Relaxed structures from a DFT study of interstitial H in amorphous InGaZnO4 (cooled at 270 K/ps)

They can include metastable forms and reference structures, such as a clean host or a free molecule. Learned potentials proposed many of the starting structures, and made any amorphous part.

A periodic cell (Ga24HIn24O96Zn24, charge -1), relaxed in HSE06:
169
Lattice="13.0094 0 0 0 13.0094 0 0 0 13.0094" pbc="T T T"
O 6.818 10.24 0.03
In 0.661 12.041 0.014
Ga 3.786 0.788 0.056
O 7.289 2.566 0.096
O 8.829 7.939 0.235
Ga 8.199 11.446 0.347
O 3.297 2.54 0.51
O 11.796 3.646 0.579
O 3.295 6.032 0.564
Zn 3.881 8.152 0.581
In 5.334 5.607 0.832
O 12.749 10.028 0.75
O 11.703 12.576 1.029
O 7.387 5.345 1.086
O 8.349 0.06 1.209
Zn 10.605 7.394 1.207
O 5.592 7.587 1.451
In 7.309 8.835 1.486
O 4.282 12.858 1.536
In 10.892 10.706 1.717
O 1.405 12.267 1.863
Ga 10.851 4.205 1.97
O 0.854 6.986 1.95
O 8.684 10.457 2.042
In 7.317 3.443 2.137
O 10.034 5.827 2.142
O 3.641 9.255 2.133
Zn 0.366 8.876 2.155
O 5.022 4.093 2.258
Zn 2.608 6.14 2.439
In 2.966 11.152 2.397
O 1.063 2.036 2.481
In 3.02 2.95 2.479
O 9.474 3.026 2.496
O 11.207 8.7 2.525
In 12.815 0.297 2.742
Zn 7.872 0.3 3.06
O 6.655 1.814 3.118
Zn 8.585 6.113 3.291
Ga 4.828 8.391 3.343
In 5.103 0.478 3.355
O 1.968 4.512 3.412
O 6.562 8.986 3.425
O 12.073 4.428 3.454
O 1.296 9.93 3.52
Zn 0.201 6.18 3.618
O 4.137 6.657 3.645
O 11.432 11.612 3.589
Ga 0.333 3.121 3.735
Zn 7.561 10.579 3.823
O 7.359 4.824 3.94
Zn 5.403 5.081 3.921
O 11.867 1.739 4.046
Ga 10.076 2.162 4.032
O 6.547 12.17 3.97
O 3.738 11.949 4.106
O 3.608 1.84 4.166
O 9.303 0.546 4.297
O 8.994 7.755 4.319
Ga 10.801 8.257 4.287
O 0.701 12.822 4.682
O 11.752 6.727 4.763
O 1.516 7.29 4.916
Ga 2.195 8.996 4.853
Ga 10.183 12.082 4.897
Zn 2.516 0.26 4.959
O 4.058 9.141 4.974
In 12.933 10.925 5.065
Zn 10.882 5.058 5.2
O 8.925 10.784 5.221
O 1.041 2.667 5.416
O 9.809 3.348 5.389
Zn 3.128 6.208 5.412
O 11.788 9.29 5.4
O 4.572 4.563 5.565
Zn 8.074 4.185 5.729
In 3.098 3.172 5.77
Zn 12.634 0.94 5.934
In 4.515 11.217 5.913
Ga 8.268 7.35 5.992
O 1.501 10.099 6.184
O 9.19 5.807 6.319
O 6.498 6.998 6.331
Zn 12.803 7.733 6.313
O 11.325 12.4 6.304
O 3.734 0.05 6.493
O 2.075 4.938 6.625
O 6.269 10.302 6.596
Ga 8.1 10.431 6.815
O 11.692 4.613 6.944
O 6.856 3.554 7.061
O 4.025 6.822 7.145
In 5.161 8.539 7.145
H 1.261 12.934 7.068
In 0.477 3.721 7.192
Zn 10.448 2.933 7.327
In 5.643 5.242 7.305
O 8.461 8.672 7.286
O 12.275 2.029 7.541
O 11.361 7.652 7.612
O 3.722 10.083 7.583
O 2.689 2.335 7.732
O 9.351 1.442 7.848
Ga 2.522 0.429 7.914
O 1.176 7.842 7.863
Zn 10.214 12.75 7.918
Ga 1.707 9.61 7.985
In 10.537 5.88 8.126
O 8.726 11.477 8.165
In 2.395 6.266 8.323
In 7.688 2.355 8.534
O 12.969 10.346 8.531
O 9.392 4.12 8.729
O 4.27 4.662 8.928
Zn 11.782 8.856 8.931
O 1.284 4.483 9.088
O 6.881 5.865 9.13
In 7.738 7.945 9.104
Ga 2.929 3.447 9.168
O 6.676 0.64 9.255
O 5.691 8.345 9.309
O 3.603 12.892 9.321
O 0.93 0.309 9.418
Zn 12.247 1.48 9.395
Zn 3.913 10.91 9.35
Ga 12.915 11.785 9.617
O 9.343 6.815 9.656
O 11.242 12.736 9.672
O 2.35 9.836 9.763
In 7.656 11.811 9.862
Ga 8.353 4.936 9.996
O 11.846 5.81 9.963
Ga 5.152 0.242 10.18
O 3.176 6.802 10.223
O 7.241 3.367 10.35
In 5.175 6.198 10.335
O 5.588 11.359 10.346
O 7.965 9.643 10.435
Ga 0.056 4.595 10.522
O 12.192 2.991 10.61
O 2.673 2.734 10.792
O 11.072 8.65 10.765
Ga 2.597 8.433 10.914
Zn 1.622 1.102 11.059
Ga 10.713 6.687 11.1
In 5.989 9.38 11.297
O 12.696 11.199 11.361
O 5.109 1.301 11.704
Ga 6.108 2.932 11.729
O 9.184 5.405 11.656
Zn 9.446 9.293 11.651
O 8.159 12.617 11.702
O 6.502 7.052 11.781
O 5.037 4.484 11.932
O 4.072 8.954 11.907
In 10.981 12.558 11.88
O 1.038 4.981 12.012
O 1.195 8.172 12.011
Zn 12.572 9.209 11.981
O 12.875 0.91 12.09
O 10.142 1.459 12.155
O 2.515 12.825 12.202
Ga 11.762 2.398 12.335
In 2.898 4.201 12.308
Ga 8.009 6.347 12.675
O 11.623 6.926 12.7
O 9.931 10.865 12.695
Ga 8.438 1.18 12.765
Zn 0.552 6.587 12.998

A periodic cell (Ga24HIn24O96Zn24, charge +1), relaxed in r2SCAN:
169
Lattice="13.0094 0 0 0 13.0094 0 0 0 13.0094" pbc="T T T"
O 7.357 2.592 0.109
O 6.818 10.244 0.068
O 8.861 7.939 0.254
Ga 8.221 11.417 0.364
O 3.305 2.611 0.451
O 11.874 3.616 0.624
O 3.271 6.029 0.578
Zn 3.791 8.123 0.59
In 5.347 5.623 0.829
O 12.714 9.856 0.875
O 11.747 12.555 0.922
O 8.453 0.048 1.198
O 7.427 5.408 1.156
Zn 10.611 7.356 1.214
H 0.319 10.586 1.152
O 5.538 7.597 1.464
In 7.297 8.796 1.51
O 4.098 12.943 1.52
In 10.815 10.661 1.747
O 1.198 11.883 1.729
Ga 10.88 4.185 1.98
O 0.827 6.857 1.987
In 7.323 3.441 2.146
O 8.663 10.434 2.07
O 10.08 5.805 2.184
O 3.581 9.22 2.152
O 5.05 4.087 2.259
In 3.105 2.89 2.445
Zn 0.262 8.664 2.368
In 2.954 11.134 2.388
O 1.146 1.845 2.51
O 9.482 3.004 2.473
Zn 2.59 6.048 2.46
O 11.176 8.653 2.562
In 12.764 0.195 2.728
Zn 7.892 0.274 3.019
O 6.662 1.781 3.088
Zn 8.54 6.099 3.214
In 5.105 0.445 3.314
Ga 4.793 8.353 3.335
O 2.004 4.378 3.444
O 12.114 4.362 3.47
O 6.535 8.921 3.465
O 1.218 9.873 3.551
O 11.392 11.598 3.554
Ga 0.378 3.037 3.687
Zn 0.177 6.093 3.678
O 4.09 6.619 3.66
Zn 7.508 10.519 3.834
O 6.554 12.124 3.814
Zn 5.415 5.092 3.929
O 11.846 1.697 3.994
Ga 10.054 2.13 3.999
O 7.361 4.801 3.952
O 3.689 11.984 4.109
O 3.649 1.816 4.193
O 9.257 0.536 4.346
O 8.943 7.728 4.285
Ga 10.743 8.213 4.322
O 0.622 12.786 4.7
Zn 2.404 0.373 4.819
O 11.715 6.692 4.779
Ga 2.132 8.935 4.864
Ga 10.132 12.039 4.872
O 1.455 7.23 4.965
O 3.992 9.101 4.975
In 12.9 10.893 5.131
Zn 10.849 5.031 5.178
O 8.89 10.736 5.198
O 1.035 2.573 5.404
O 9.796 3.304 5.384
Zn 3.154 6.23 5.447
O 11.759 9.257 5.404
O 4.609 4.561 5.578
In 3.062 3.236 5.692
Zn 8.056 4.176 5.717
Zn 12.513 0.972 5.858
In 4.225 11.106 5.948
Ga 8.222 7.315 5.956
O 1.532 10.093 6.206
O 9.175 5.788 6.319
O 6.45 6.947 6.266
Zn 12.78 7.699 6.322
O 11.307 12.356 6.271
O 3.108 12.805 6.54
O 2.053 4.933 6.608
O 6.156 10.352 6.559
Ga 7.995 10.432 6.77
O 11.702 4.598 6.925
O 6.919 3.477 7.085
Zn 10.469 2.975 7.234
In 0.484 3.657 7.203
O 3.996 6.833 7.163
In 5.188 8.516 7.158
O 8.357 8.669 7.237
In 5.695 5.2 7.31
O 12.286 1.964 7.53
O 11.303 7.7 7.578
O 2.729 2.34 7.712
O 3.695 10.008 7.691
O 1.1 7.868 7.937
Zn 10.253 12.625 7.887
Ga 1.722 9.62 8.036
Ga 2.624 0.497 8.111
In 10.55 5.898 8.106
O 8.712 11.472 8.091
O 9.665 1.463 8.227
In 2.357 6.295 8.331
O 12.981 10.384 8.524
In 7.828 2.381 8.606
O 9.42 4.129 8.73
O 4.345 4.691 8.921
Zn 11.851 8.836 8.919
Ga 2.994 3.505 9.111
O 1.302 4.475 9.072
O 6.934 5.883 9.109
In 7.773 7.954 9.107
O 1.113 0.214 9.176
O 6.855 0.637 9.309
Zn 11.464 1.673 9.331
O 5.703 8.338 9.335
O 3.848 12.887 9.297
Zn 3.963 10.889 9.44
Ga 12.961 11.835 9.605
O 9.389 6.837 9.684
O 11.27 12.708 9.69
O 2.336 9.876 9.845
O 11.911 5.914 9.905
In 7.753 11.751 9.874
Ga 8.4 4.977 10.014
Ga 5.332 0.24 10.238
In 5.207 6.237 10.32
O 3.158 6.773 10.26
O 7.301 3.414 10.379
O 5.677 11.344 10.4
O 12.001 3.108 10.514
Ga 0.039 4.624 10.465
O 8.032 9.625 10.459
O 2.779 2.776 10.732
Zn 1.588 1.278 10.802
O 11.171 8.7 10.777
Ga 2.618 8.428 10.941
Ga 10.772 6.721 11.095
In 6.032 9.35 11.34
O 12.804 11.293 11.409
O 5.232 1.328 11.733
Ga 6.17 2.99 11.749
O 9.243 5.394 11.68
Zn 9.499 9.221 11.677
O 8.325 12.578 11.707
O 6.55 7.061 11.797
O 12.954 1.127 11.912
O 5.079 4.526 11.934
O 4.1 8.929 11.929
Zn 12.699 9.302 11.913
In 10.915 12.504 11.873
O 2.582 0.015 11.997
O 0.995 4.963 11.985
O 10.181 1.479 12.092
O 1.245 8.194 12.104
In 2.907 4.281 12.248
Ga 11.735 2.503 12.268
Ga 8.057 6.338 12.687
O 11.641 6.912 12.714
O 9.968 10.778 12.742
Ga 8.494 1.194 12.768
In 0.778 12.498 12.861
Ga 3.831 0.893 12.981
Zn 0.55 6.569 13.004

A periodic cell (Ga24HIn24O96Zn24, charge +1), relaxed in HSE06:
169
Lattice="13.0094 0 0 0 13.0094 0 0 0 13.0094" pbc="T T T"
O 7.364 2.579 0.097
O 6.822 10.245 0.051
O 8.836 7.934 0.26
Ga 8.216 11.427 0.353
O 3.293 2.61 0.471
O 11.844 3.607 0.62
O 3.277 6.021 0.57
Zn 3.831 8.138 0.579
In 5.328 5.603 0.845
O 12.703 9.864 0.879
O 11.767 12.546 0.941
O 7.394 5.367 1.106
O 8.454 0.049 1.192
Zn 10.589 7.344 1.213
H 0.306 10.585 1.154
O 5.555 7.58 1.445
In 7.282 8.812 1.491
O 4.112 12.944 1.526
In 10.804 10.667 1.75
O 1.216 11.879 1.734
Ga 10.872 4.18 1.986
O 0.825 6.861 1.983
In 7.333 3.441 2.133
O 3.612 9.245 2.135
O 8.661 10.437 2.05
O 10.059 5.793 2.186
O 5.029 4.082 2.267
Zn 2.593 6.055 2.448
Zn 0.252 8.664 2.363
In 2.973 11.143 2.388
O 1.143 1.835 2.526
In 3.089 2.894 2.459
O 9.481 3.005 2.489
O 11.16 8.657 2.555
In 12.773 0.186 2.739
Zn 7.889 0.296 3.012
O 6.646 1.792 3.058
In 5.104 0.455 3.314
Zn 8.559 6.099 3.265
Ga 4.792 8.361 3.333
O 1.983 4.385 3.419
O 6.53 8.932 3.433
O 12.107 4.346 3.473
O 4.101 6.625 3.65
O 1.218 9.86 3.551
O 11.386 11.594 3.556
Ga 0.377 3.029 3.696
Zn 0.187 6.074 3.67
Zn 7.5 10.533 3.823
O 6.55 12.143 3.8
O 7.362 4.793 3.942
Zn 5.411 5.072 3.933
O 11.852 1.687 3.999
Ga 10.063 2.13 4.007
O 3.696 11.985 4.109
O 3.645 1.819 4.196
O 9.266 0.537 4.33
O 8.951 7.728 4.318
Ga 10.749 8.212 4.315
O 0.618 12.773 4.709
Zn 2.407 0.359 4.83
O 11.726 6.695 4.764
Ga 2.129 8.93 4.865
Ga 10.127 12.039 4.874
O 1.469 7.223 4.956
O 3.984 9.11 4.958
In 12.905 10.878 5.107
Zn 10.864 5.036 5.195
O 8.868 10.757 5.204
O 1.049 2.583 5.41
O 9.803 3.299 5.391
Zn 3.16 6.223 5.441
O 11.752 9.263 5.397
O 4.609 4.548 5.588
In 3.077 3.218 5.718
Zn 8.063 4.171 5.717
Zn 12.5 0.961 5.866
In 4.23 11.096 5.94
Ga 8.235 7.319 5.988
O 1.512 10.077 6.205
O 9.185 5.787 6.32
O 6.467 6.946 6.303
Zn 12.778 7.703 6.32
O 11.285 12.364 6.276
O 3.122 12.792 6.547
O 2.07 4.914 6.619
O 6.148 10.341 6.552
Ga 7.985 10.437 6.775
O 11.712 4.611 6.936
O 6.926 3.487 7.098
Zn 10.465 2.988 7.245
In 0.482 3.668 7.192
O 4.005 6.833 7.153
In 5.192 8.513 7.172
In 5.693 5.199 7.316
O 8.352 8.678 7.257
O 12.287 1.983 7.527
O 11.312 7.692 7.588
O 2.763 2.332 7.72
O 3.694 10.001 7.67
O 1.122 7.854 7.919
Zn 10.234 12.633 7.899
Ga 1.717 9.606 8.032
Ga 2.64 0.494 8.113
In 10.558 5.9 8.116
O 8.688 11.482 8.099
O 9.659 1.476 8.244
In 2.374 6.294 8.319
O 12.986 10.373 8.55
In 7.82 2.38 8.61
O 9.421 4.141 8.728
O 4.339 4.698 8.918
Zn 11.822 8.848 8.925
Ga 2.988 3.513 9.111
O 1.299 4.478 9.061
O 6.924 5.887 9.119
In 7.771 7.955 9.12
O 1.127 0.209 9.177
O 6.847 0.642 9.309
Zn 11.473 1.669 9.331
O 5.716 8.35 9.322
O 3.852 12.888 9.306
Zn 3.965 10.891 9.419
Ga 12.973 11.835 9.61
O 9.388 6.845 9.671
O 11.284 12.703 9.7
O 2.348 9.867 9.826
O 11.894 5.891 9.92
In 7.742 11.756 9.879
Ga 8.393 4.982 10.004
Ga 5.333 0.241 10.244
O 3.175 6.793 10.231
In 5.204 6.24 10.32
O 7.302 3.415 10.373
O 5.679 11.345 10.39
O 12.026 3.092 10.526
Ga 0.045 4.619 10.465
O 8.026 9.63 10.456
O 2.76 2.791 10.731
Zn 1.593 1.269 10.812
O 11.158 8.697 10.788
Ga 2.622 8.431 10.931
Ga 10.76 6.713 11.099
In 6.032 9.357 11.327
O 12.825 11.304 11.419
O 5.223 1.338 11.731
Ga 6.177 2.996 11.749
O 9.221 5.42 11.665
Zn 9.491 9.239 11.68
O 8.278 12.581 11.707
O 6.548 7.082 11.763
O 12.955 1.111 11.934
O 5.074 4.521 11.938
O 4.105 8.937 11.911
Zn 12.697 9.306 11.913
In 10.96 12.505 11.89
O 2.585 0.025 12.021
O 1.011 4.966 11.974
O 10.189 1.449 12.095
O 1.24 8.194 12.078
Ga 11.735 2.489 12.271
In 2.905 4.266 12.261
Ga 8.026 6.344 12.677
O 11.628 6.909 12.715
O 9.971 10.807 12.735
Ga 8.494 1.18 12.757
In 0.795 12.496 12.878
Ga 3.839 0.901 12.993
Zn 0.543 6.573 12.992

A periodic cell (Ga24HIn24O96Zn24, charge +1), relaxed in r2SCAN:
169
Lattice="13.0094 0 0 0 13.0094 0 0 0 13.0094" pbc="T T T"
Ga 3.784 0.8 0.048
O 6.838 10.211 0.044
O 7.354 2.591 0.085
O 8.903 7.921 0.19
Ga 8.219 11.42 0.316
O 3.27 2.547 0.487
O 3.333 6.024 0.578
Zn 3.936 8.12 0.604
O 11.94 3.512 0.706
O 12.803 10.065 0.671
In 5.391 5.59 0.827
O 11.743 12.595 0.936
O 7.492 5.39 1.136
Zn 10.654 7.362 1.135
O 8.429 0.036 1.199
O 5.651 7.546 1.479
In 7.357 8.798 1.507
O 4.231 12.883 1.549
In 10.898 10.713 1.613
O 0.873 6.964 1.917
O 1.391 12.26 1.894
Ga 10.892 4.207 1.957
O 8.707 10.427 2.011
In 7.321 3.42 2.137
Zn 0.406 8.884 2.058
O 3.792 9.299 2.096
O 10.143 5.848 2.218
O 5.061 4.065 2.25
Zn 2.605 6.071 2.431
O 11.247 8.7 2.412
In 2.957 11.123 2.423
In 3.077 2.864 2.482
O 9.486 3.04 2.46
O 1.148 1.864 2.656
In 12.774 0.156 2.84
Zn 7.895 0.279 3.025
O 6.674 1.791 3.123
Zn 8.5 6.089 3.092
In 5.114 0.46 3.352
O 2.024 4.419 3.427
Ga 4.845 8.392 3.361
O 1.398 9.853 3.395
O 12.124 4.444 3.473
Zn 0.148 6.198 3.546
O 6.58 8.955 3.482
O 11.285 11.665 3.489
O 4.102 6.669 3.643
Ga 0.374 3.113 3.719
Zn 7.559 10.571 3.766
O 7.34 4.834 3.92
Zn 5.4 5.113 3.899
O 6.564 12.15 3.9
O 11.842 1.736 4.036
Ga 10.043 2.183 4.009
Ga 10.717 8.232 4.131
O 8.925 7.767 4.15
H 11.576 10.327 4.248
O 3.692 12.021 4.156
O 3.626 1.799 4.257
O 9.234 0.604 4.366
O 11.738 6.844 4.732
Ga 2.124 8.879 4.724
Zn 2.342 0.34 4.829
O 1.458 7.145 4.9
Ga 10.113 12.104 4.863
O 0.545 12.704 4.933
O 3.972 9.132 4.986
O 11.579 9.667 5.009
Zn 10.867 5.108 5.083
O 8.859 10.809 5.202
O 9.807 3.405 5.348
Zn 3.158 6.213 5.426
O 1.006 2.653 5.452
O 4.558 4.609 5.546
In 3.054 3.238 5.727
Zn 8.062 4.215 5.681
Ga 8.154 7.397 5.817
Zn 12.48 1.09 5.866
In 4.287 11.151 5.94
In 12.886 11.053 6.071
O 9.149 5.899 6.205
O 6.402 7.002 6.2
Zn 12.964 7.626 6.229
O 1.214 9.451 6.245
O 11.222 12.406 6.346
O 6.133 10.395 6.648
O 2.912 12.659 6.601
O 2.064 4.974 6.656
O 11.674 4.707 6.846
Ga 7.99 10.479 6.771
O 6.86 3.554 7.013
In 0.429 3.793 7.183
O 3.962 6.872 7.158
In 5.161 8.544 7.153
O 8.354 8.688 7.161
Zn 10.403 3.02 7.283
In 5.657 5.253 7.271
O 12.228 2.085 7.525
O 11.571 7.729 7.504
O 2.832 2.31 7.706
O 3.615 10.023 7.652
O 9.367 1.493 7.848
In 10.466 6.018 7.934
Zn 10.126 12.779 7.95
Ga 2.564 0.506 8.139
Ga 1.789 9.569 8.106
O 8.696 11.469 8.13
O 0.314 10.826 8.158
In 2.46 6.212 8.427
In 7.644 2.324 8.491
O 1.161 7.838 8.491
O 9.437 4.208 8.627
O 4.288 4.689 8.895
In 7.778 7.975 9.05
Ga 2.987 3.43 9.147
O 1.302 4.417 9.092
O 6.917 5.888 9.064
O 1.014 0.465 9.231
Zn 12.344 7.947 9.233
O 6.709 0.601 9.26
O 5.708 8.345 9.299
Zn 12.105 1.619 9.388
O 3.722 12.862 9.371
Zn 3.933 10.876 9.457
Ga 12.982 11.921 9.549
O 9.411 6.853 9.59
O 11.294 12.816 9.611
Ga 8.366 4.926 9.913
O 11.964 5.951 9.872
O 2.34 9.891 9.913
In 7.687 11.754 9.874
Ga 5.243 0.208 10.274
O 7.248 3.375 10.295
In 5.24 6.186 10.341
O 3.228 6.722 10.342
O 8.027 9.613 10.43
O 5.627 11.318 10.401
Ga 0.076 4.635 10.507
O 12.09 3.104 10.606
O 2.776 2.724 10.777
O 11.22 8.523 10.808
Ga 2.617 8.386 10.948
Zn 1.629 1.188 11.039
Ga 10.704 6.591 11.105
O 12.769 11.244 11.242
In 6.033 9.328 11.328
O 9.181 5.366 11.581
Zn 9.557 9.239 11.574
Ga 6.163 2.929 11.721
O 8.198 12.614 11.697
O 5.171 1.294 11.76
O 6.551 7.047 11.784
In 10.988 12.565 11.827
O 12.896 0.946 11.946
O 5.106 4.484 11.931
O 4.1 8.911 11.927
Zn 12.669 9.303 11.9
O 1.051 4.946 12.008
O 1.153 8.097 11.965
O 10.167 1.484 12.107
O 2.512 12.866 12.147
Ga 11.781 2.415 12.335
In 2.945 4.241 12.289
O 9.961 10.835 12.619
Ga 8.061 6.339 12.651
O 11.594 6.583 12.717
Ga 8.485 1.181 12.769
Zn 0.532 6.544 12.99
In 0.69 12.091 13.007

A periodic cell (Ga24HIn24O96Zn24, charge +1), relaxed in HSE06:
169
Lattice="13.0094 0 0 0 13.0094 0 0 0 13.0094" pbc="T T T"
O 6.841 10.213 0.021
In 0.693 12.094 0.02
Ga 3.784 0.809 0.066
O 7.358 2.582 0.074
O 8.879 7.916 0.196
Ga 8.214 11.429 0.301
O 3.26 2.549 0.509
O 3.342 6.008 0.567
Zn 3.981 8.149 0.594
O 11.902 3.514 0.691
O 12.785 10.07 0.67
In 5.379 5.574 0.838
O 11.759 12.592 0.95
O 7.47 5.363 1.104
Zn 10.627 7.356 1.136
O 8.437 0.037 1.183
O 5.668 7.531 1.447
In 7.343 8.814 1.48
In 10.89 10.722 1.608
O 4.22 12.898 1.57
O 0.87 6.961 1.914
O 1.386 12.232 1.914
Ga 10.885 4.203 1.965
O 8.706 10.429 1.985
In 7.326 3.421 2.127
Zn 0.394 8.882 2.051
O 3.837 9.33 2.084
O 10.132 5.839 2.223
O 5.052 4.062 2.254
Zn 2.61 6.073 2.414
O 11.228 8.708 2.408
In 2.966 11.123 2.443
In 3.067 2.86 2.499
O 9.484 3.044 2.482
O 1.15 1.848 2.677
In 12.782 0.142 2.859
Zn 7.898 0.3 3.008
O 6.66 1.798 3.096
Zn 8.504 6.092 3.119
In 5.118 0.462 3.356
O 2.008 4.418 3.4
Ga 4.843 8.401 3.363
O 6.582 8.95 3.448
O 1.428 9.823 3.373
O 12.121 4.429 3.477
Zn 0.157 6.185 3.544
O 11.279 11.665 3.487
O 4.11 6.675 3.632
Ga 0.379 3.106 3.727
Zn 7.554 10.569 3.754
O 7.341 4.824 3.914
Zn 5.395 5.095 3.902
O 6.572 12.158 3.862
O 11.848 1.726 4.042
Ga 10.053 2.184 4.021
Ga 10.719 8.236 4.127
O 8.932 7.763 4.178
H 11.566 10.336 4.247
O 3.705 12.018 4.168
O 3.629 1.804 4.265
O 9.242 0.606 4.354
O 11.746 6.853 4.72
Ga 2.119 8.871 4.728
Zn 2.352 0.326 4.849
O 1.466 7.139 4.912
Ga 10.105 12.103 4.86
O 3.964 9.134 4.977
O 11.568 9.681 5.005
O 0.547 12.692 4.961
Zn 10.881 5.109 5.097
O 8.841 10.823 5.206
O 9.817 3.396 5.365
Zn 3.166 6.205 5.423
O 1.02 2.664 5.46
O 4.56 4.597 5.556
Zn 8.069 4.211 5.68
In 3.07 3.221 5.756
Ga 8.165 7.396 5.842
Zn 12.479 1.091 5.873
In 4.279 11.134 5.945
In 12.862 11.051 6.088
O 9.157 5.896 6.209
O 6.418 6.996 6.232
Zn 12.957 7.624 6.23
O 1.202 9.467 6.233
O 11.206 12.404 6.347
O 6.123 10.382 6.632
O 2.954 12.669 6.618
O 2.082 4.955 6.668
Ga 7.979 10.481 6.773
O 11.692 4.732 6.854
O 6.866 3.561 7.028
In 0.429 3.806 7.175
O 3.973 6.871 7.154
In 5.171 8.536 7.167
O 8.344 8.694 7.175
Zn 10.392 3.027 7.306
In 5.656 5.251 7.278
O 12.227 2.105 7.523
O 11.561 7.726 7.505
O 3.612 10.008 7.643
O 2.863 2.306 7.723
O 9.353 1.502 7.891
In 10.465 6.022 7.938
Zn 10.113 12.782 7.961
Ga 1.785 9.559 8.093
O 8.664 11.485 8.13
Ga 2.584 0.507 8.151
O 0.32 10.83 8.158
In 2.473 6.216 8.415
In 7.609 2.3 8.488
O 1.162 7.824 8.455
O 9.458 4.235 8.635
O 4.288 4.692 8.896
O 1.302 4.424 9.083
O 6.914 5.884 9.075
In 7.784 7.971 9.059
O 1.022 0.464 9.228
Ga 2.982 3.443 9.153
Zn 12.345 7.928 9.227
O 6.678 0.593 9.252
O 5.729 8.353 9.284
Zn 12.116 1.615 9.383
O 3.709 12.855 9.402
Zn 3.922 10.871 9.451
O 9.42 6.872 9.582
Ga 12.993 11.922 9.551
O 11.308 12.809 9.613
Ga 8.359 4.915 9.908
O 11.968 5.951 9.886
O 2.336 9.873 9.895
In 7.669 11.755 9.873
Ga 5.235 0.198 10.292
O 7.248 3.36 10.286
In 5.241 6.181 10.343
O 3.247 6.743 10.31
O 8.025 9.62 10.42
O 5.622 11.31 10.392
Ga 0.083 4.634 10.506
O 12.107 3.099 10.607
O 2.761 2.739 10.781
O 11.226 8.53 10.808
Ga 2.623 8.385 10.945
Zn 1.632 1.181 11.046
Ga 10.699 6.596 11.102
O 12.795 11.259 11.249
In 6.039 9.326 11.311
O 9.161 5.388 11.565
Zn 9.568 9.268 11.552
Ga 6.165 2.929 11.72
O 8.139 12.618 11.691
O 5.158 1.299 11.764
O 6.552 7.062 11.75
In 11.03 12.569 11.836
O 5.103 4.479 11.931
O 4.11 8.918 11.906
Zn 12.68 9.31 11.899
O 12.89 0.946 11.955
O 1.065 4.949 11.997
O 1.16 8.098 11.955
O 10.168 1.458 12.096
O 2.502 12.878 12.181
Ga 11.769 2.413 12.327
In 2.943 4.228 12.306
Ga 8.037 6.344 12.643
O 9.962 10.867 12.602
O 11.582 6.601 12.714
Ga 8.481 1.17 12.75
Zn 0.523 6.545 12.979
